Relaxed surfaces of NdCuO3 (Pnma)

Miller indices refer to the conventional cell with roughly a = 5.5 Å, b = 7.7 Å, c = 5.4 Å. A slab's termination, or an adsorbate's site, needn't be the most stable one. Unless it was free, the lattice is the bulk crystal's, which may come from another functional.

A (121) slab (16 Cu, 16 Nd and 48 O atoms, net moment 1.8 μB), relaxed in r2SCAN:
80
Lattice="7.6778 0 0 -0.0436 10.8398 0 0 0 28.2771" pbc="T T F"
O 0.103 8.445 8.734
O 7.067 9.633 8.687
O 3.772 1.754 8.92
O 0.017 3.695 9.105
O 3.865 7.276 9.103
Cu 3.906 0.183 9.895
Nd 5.561 2.923 9.922
Cu 7.6 0.066 9.976
Nd 1.884 2.54 9.978
Cu 3.802 5.723 10.013
O 1.869 10.722 10.007
O 5.767 0.555 10.101
Cu 0.02 5.22 10.129
Nd 5.876 7.987 10.195
Nd 2.092 8.323 10.213
O 5.764 5.476 10.314
O 3.412 4.091 10.729
O 0.342 6.862 11.025
O 4.112 9.484 11.003
O 0.227 1.47 11.246
O 3.431 6.699 11.631
O 7.397 9.585 11.611
O 3.524 1.309 11.71
O 0.248 4.274 11.765
O 5.651 2.791 12.261
Nd 5.611 0.215 12.529
Nd 1.674 0.121 12.686
O 5.756 7.693 12.68
Cu 0.01 8.087 12.746
Cu 7.631 2.715 12.796
Cu 3.819 2.753 12.799
Cu 3.837 8.157 12.774
O 1.926 8.567 12.764
Nd 2.053 5.295 12.926
Nd 5.962 5.318 12.876
O 1.955 2.746 13.186
O 7.376 1.163 13.841
O 4.066 4.299 13.823
O 0.269 6.549 13.893
O 4.249 9.636 13.925
O 4.206 1.484 14.437
O 7.289 3.85 14.352
O 3.591 6.938 14.384
O 7.473 9.188 14.454
O 1.905 10.741 15.091
Nd 1.808 8.192 15.351
Nd 5.577 8.169 15.401
O 1.935 4.919 15.513
Cu 0.024 5.329 15.503
Cu 3.851 5.399 15.532
Cu 0.042 10.734 15.478
Cu 3.908 10.772 15.481
Nd 2.23 2.526 15.591
O 5.782 5.793 15.597
Nd 5.971 2.431 15.748
O 5.887 10.696 16.016
O 3.612 9.213 16.513
O 0.381 1.337 16.567
O 0.43 6.788 16.646
O 4.141 3.901 16.666
O 3.677 1.177 17.031
O 7.426 4.003 17.274
O 3.519 6.625 17.252
O 0.448 9.395 17.548
O 5.774 8.011 17.963
Nd 1.769 5.164 18.065
Nd 5.663 5.499 18.082
Cu 3.841 8.266 18.148
O 5.815 2.091 18.176
Nd 2.02 0.107 18.299
Cu 3.982 2.581 18.301
O 1.992 2.765 18.27
Cu 0.059 7.764 18.264
Cu -0.002 2.464 18.382
Nd 5.977 10.564 18.355
O -0.004 6.21 19.174
O 3.844 9.791 19.172
O 0.132 0.893 19.358
O 3.758 5.042 19.543
O 4.471 3.854 19.59

A (100) slab (8 Cu, 8 Nd and 24 O atoms), relaxed in r2SCAN:
40
Lattice="5.4136 0 0 0 7.6521 0 0 0 26.0425" pbc="T T F"
O 1.082 3.949 7.963
O 1.082 7.529 7.963
Nd 0.218 1.913 8.866
O 2.529 1.913 8.94
Cu 2.669 3.869 8.883
Cu 2.669 7.609 8.883
O 3.075 5.739 9.012
Nd 0.125 5.739 9.164
O 4.205 0.255 9.946
O 4.205 3.572 9.946
O 1.488 4.085 10.603
O 1.488 7.394 10.604
Nd 2.799 1.913 11.358
O 0.346 1.913 11.579
O 5.016 5.739 11.632
Cu 5.388 3.846 11.672
Cu 5.388 7.633 11.672
Nd 2.653 5.739 11.899
O 3.859 0.29 12.763
O 3.859 3.536 12.763
O 1.152 4.117 13.279
O 1.152 7.362 13.279
Nd 5.36 1.913 14.144
Cu 2.681 0.02 14.371
O 2.31 1.913 14.41
Cu 2.681 3.807 14.371
O 3.053 5.739 14.464
Nd 0.092 5.739 14.685
O 4.194 0.259 15.439
O 4.194 3.567 15.439
O 1.498 4.081 16.097
O 1.498 7.398 16.097
Nd 2.832 1.913 16.879
O 0.369 1.913 17.031
O 5.236 5.739 17.102
Cu 5.375 0.043 17.16
Cu 5.375 3.783 17.16
Nd 2.925 5.739 17.177
O 3.788 0.123 18.08
O 3.788 3.703 18.08

A (001) slab (8 Cu, 8 Nd and 24 O atoms), relaxed in r2SCAN:
40
Lattice="5.4444 0 0 0 7.6521 0 0 0 25.9876" pbc="T T F"
O 3.839 3.881 7.945
O 3.839 7.597 7.945
Cu 5.418 0.005 8.893
O 0.015 1.913 8.911
Cu 5.417 3.821 8.894
Nd 3.045 1.913 9.047
Nd 2.878 5.739 8.962
O 5.441 5.739 9.183
O 1.534 0.147 9.94
O 1.534 3.679 9.941
O 4.215 0.221 10.611
O 4.215 3.605 10.611
O 2.819 5.739 11.323
Nd 0.229 1.913 11.533
Nd 5.258 5.739 11.632
Cu 2.692 3.838 11.674
Cu 2.692 7.64 11.674
O 2.592 1.913 11.969
O 1.134 4.094 12.736
O 1.133 7.384 12.736
O 3.856 4.094 13.252
O 3.856 7.384 13.252
O 5.314 1.913 14.018
Cu 5.414 3.838 14.314
Cu 5.414 7.64 14.314
Nd 2.535 5.739 14.356
Nd 2.951 1.913 14.455
O 0.097 5.739 14.665
O 1.493 0.221 15.376
O 1.493 3.605 15.377
O 4.256 0.147 16.047
O 4.257 3.679 16.047
O 2.718 5.739 16.805
Nd 0.323 1.913 16.94
Nd 0.156 5.739 17.026
Cu 2.695 0.005 17.094
O 2.737 1.913 17.076
Cu 2.695 3.821 17.094
O 1.117 3.881 18.043
O 1.117 7.597 18.043

A (110) slab (12 Cu, 12 Nd and 36 O atoms), relaxed in r2SCAN with the first 24 atoms held:
60
Lattice="5.4136 0 0 0 9.3913 0 0 0 28.9253" pbc="T T F"
O 1.174 1.181 12.218
O 3.102 3.141 12.196
O 3.88 0.474 12.271
O 0.395 7.906 12.293
Nd 0.049 3.309 12.432
O 1.533 5.382 12.57
Cu 2.707 1.617 13.354
Cu 0 6.313 13.354
O 3.88 7.243 14.137
Nd 5.364 9.316 14.276
O 1.533 2.76 14.436
O 5.018 4.719 14.414
O 2.311 0.093 14.511
O 4.24 2.052 14.49
Nd 2.658 4.887 14.65
O 1.174 6.96 14.788
Cu 0 3.195 15.572
Cu 2.707 7.891 15.572
O 4.24 8.821 16.355
Nd 2.756 1.503 16.494
O 3.102 6.297 16.632
O 0.395 1.671 16.729
O 3.88 3.63 16.708
O 1.174 4.338 16.654
O 3.137 9.101 7.829
O 1.129 7.224 8.062
Nd 0.1 9.252 8.076
O 1.162 1.987 8.207
Cu 2.741 7.689 8.888
Cu 5.402 2.961 9.116
O 4.087 4.084 9.65
O 4.794 1.377 9.872
Nd 0.126 6.071 9.906
O 4.277 8.076 9.917
Nd 2.546 1.7 10.123
O 2.403 6.335 10.148
O 1.485 9.009 10.127
O 1.242 3.81 10.338
Cu 2.802 4.699 11.104
Cu 5.394 0.027 11.162
O 4.277 5.637 11.951
Nd 2.775 7.74 12.043
Nd 0.068 6.463 16.882
O 1.57 8.567 16.974
Cu 0.095 0.113 17.821
Cu 2.687 4.784 17.763
O 3.949 1.002 18.587
Nd 5.253 3.112 18.802
O 4.192 5.194 18.799
O 5.11 7.868 18.778
O 1.57 6.127 19.008
Nd 2.832 8.131 19.02
O 2.087 3.434 19.053
O 1.381 0.727 19.275
Cu 2.695 1.85 19.81
Cu 0.033 6.513 20.037
O 3.869 2.824 20.719
Nd 2.806 4.951 20.849
O 3.835 6.979 20.864
O 0.429 5.101 21.095
